Relaxed structures: P4/nmm TaMoN(001) on I4/mmm Ba2ZrS4(001)

5 cells of TaMoN(001) on 2 of Ba2ZrS4(001), with [2-10] along [1-10]; the film is strained by +2.1% and +2.1% in the plane and −1.1% along its normal. The learned potential PET-MAD placed the film on the substrate, for up to three pairs of terminations. DFT then relaxed up to 6 Å on each side of the interface, with the rest of the substrate held and the rest of the film rigid, and the same atoms of each slab alone.

The interface (12 Ba, 20 Mo, 20 N, 24 S, 20 Ta and 6 Zr atoms), relaxed in r2SCAN+rVV10:
102
Lattice="4.9585 4.9585 0 -4.9585 4.9585 0 0 0 50.4" pbc="T T F"
S -0.006 4.953 6.826
S 4.953 4.953 6.826
Ba -2.472 2.478 7.261
Ba -2.472 7.436 7.261
S 0.006 2.477 9.4
Zr -4.955 4.956 9.364
S -2.478 4.956 9.399
Zr 0.003 4.956 9.364
S 2.48 4.956 9.399
S 0.006 7.435 9.4
Ba -2.479 2.479 11.635
Ba 2.479 2.479 11.635
S 0 0 11.978
S 0 4.958 11.978
S -2.479 2.479 14.702
S 2.479 2.479 14.702
Ba 0 0 15.045
Ba 0 4.958 15.045
Zr -2.479 2.479 17.281
S 0 2.479 17.281
Zr 2.479 2.479 17.281
S -2.479 4.958 17.281
S 2.479 4.958 17.281
S 0 7.438 17.281
Ba 0 0 19.517
Ba 0 4.958 19.517
S -2.479 2.479 19.86
S 2.479 2.479 19.86
S 0 0 22.584
S 0 4.958 22.584
Ba -2.479 2.479 22.926
Ba 2.479 2.479 22.926
S 2.479 4.959 24.977
Zr 0.007 4.974 25.146
S 0 7.439 25.114
Zr -0.007 9.903 25.146
S 0.001 2.481 25.197
S -2.479 4.96 25.344
Ba 2.45 2.663 27.279
Ba 2.51 7.258 27.277
S 4.604 4.846 27.734
S 0.354 5.077 27.734
N 1.992 3.433 30.11
N 2.963 6.514 30.108
N -1.048 4.453 30.247
N -3.916 5.495 30.246
N -0.003 7.452 30.162
Ta 4.004 4.517 30.367
Ta 0.95 5.428 30.367
Ta -0.002 2.495 30.536
Ta -3.017 3.498 30.591
Ta -1.947 6.448 30.593
Mo 1.99 3.507 32.287
Mo 2.964 6.439 32.286
Mo -0.002 7.453 32.321
Mo -0.979 4.474 32.362
Mo -3.985 5.472 32.362
Mo -0.003 2.494 33.807
Mo -2.979 3.474 33.809
Mo 3.952 4.476 33.805
Mo 1.001 5.47 33.805
Mo -1.985 6.472 33.809
Ta 1.981 3.487 35.64
Ta -0.994 4.479 35.64
Ta -3.969 5.471 35.64
Ta 2.973 6.462 35.64
Ta -0.002 7.454 35.64
N -0.002 2.494 35.975
N -2.977 3.486 35.975
N 3.965 4.478 35.975
N 0.989 5.469 35.975
N -1.986 6.461 35.975
N 1.981 3.487 37.866
N -0.994 4.479 37.866
N -3.969 5.47 37.866
N 2.972 6.462 37.866
N -0.003 7.454 37.866
Ta -0.002 2.496 38.203
Ta -2.977 3.487 38.203
Ta 3.965 4.479 38.203
Ta 0.99 5.471 38.203
Ta -1.985 6.463 38.203
Mo 1.975 3.482 40.026
Mo -1 4.473 40.026
Mo -3.975 5.465 40.026
Mo 2.967 6.457 40.026
Mo -0.008 7.449 40.026
Mo -0.006 2.49 41.488
Mo -2.981 3.482 41.488
Mo 3.961 4.473 41.488
Mo 0.986 5.465 41.488
Mo -1.989 6.457 41.488
Ta 1.977 3.48 43.289
Ta -0.998 4.471 43.289
Ta -3.974 5.463 43.289
Ta 2.968 6.455 43.289
Ta -0.007 7.447 43.289
N -0.007 2.486 43.654
N -2.982 3.478 43.654
N 3.96 4.47 43.654
N 0.985 5.462 43.654
N -1.99 6.453 43.654

The strained slab of P4/nmm TaMoN(001) alone (20 Mo, 20 N and 20 Ta atoms), relaxed in r2SCAN+rVV10:
60
Lattice="4.9585 4.9585 0 -4.9585 4.9585 0 0 0 26.88" pbc="T T F"
N 1.983 3.495 6.659
N -0.992 4.487 6.659
N -3.967 5.478 6.659
N 2.975 6.47 6.659
N 0 7.462 6.659
Ta 0 2.503 7.041
Ta -2.975 3.495 7.041
Ta 3.966 4.487 7.041
Ta 0.992 5.478 7.041
Ta -1.984 6.47 7.041
Mo 1.983 3.495 8.834
Mo -0.992 4.487 8.834
Mo -3.967 5.478 8.834
Mo 2.975 6.47 8.834
Mo 0 7.462 8.834
Mo 0 2.503 10.327
Mo -2.975 3.495 10.327
Mo 3.966 4.487 10.327
Mo 0.991 5.478 10.327
Mo -1.984 6.47 10.327
Ta 1.983 3.495 12.159
Ta -0.992 4.487 12.159
Ta -3.967 5.478 12.159
Ta 2.975 6.47 12.159
Ta 0 7.462 12.159
N -0.001 2.502 12.494
N -2.976 3.494 12.494
N 3.966 4.486 12.494
N 0.991 5.477 12.494
N -1.984 6.469 12.494
N 1.982 3.495 14.385
N -0.993 4.486 14.385
N -3.968 5.478 14.385
N 2.974 6.47 14.385
N -0.001 7.462 14.385
Ta 0 2.504 14.722
Ta -2.975 3.495 14.722
Ta 3.966 4.487 14.722
Ta 0.991 5.479 14.722
Ta -1.984 6.47 14.722
Mo 1.977 3.49 16.545
Mo -0.998 4.481 16.545
Mo -3.973 5.473 16.545
Mo 2.968 6.465 16.545
Mo -0.007 7.457 16.545
Mo -0.004 2.498 18.007
Mo -2.979 3.49 18.007
Mo 3.962 4.481 18.007
Mo 0.987 5.473 18.007
Mo -1.988 6.465 18.007
Ta 1.978 3.488 19.808
Ta -0.997 4.479 19.808
Ta -3.972 5.471 19.808
Ta 2.97 6.463 19.808
Ta -0.005 7.455 19.808
N -0.005 2.494 20.173
N -2.98 3.486 20.173
N 3.961 4.478 20.173
N 0.986 5.47 20.173
N -1.989 6.461 20.173
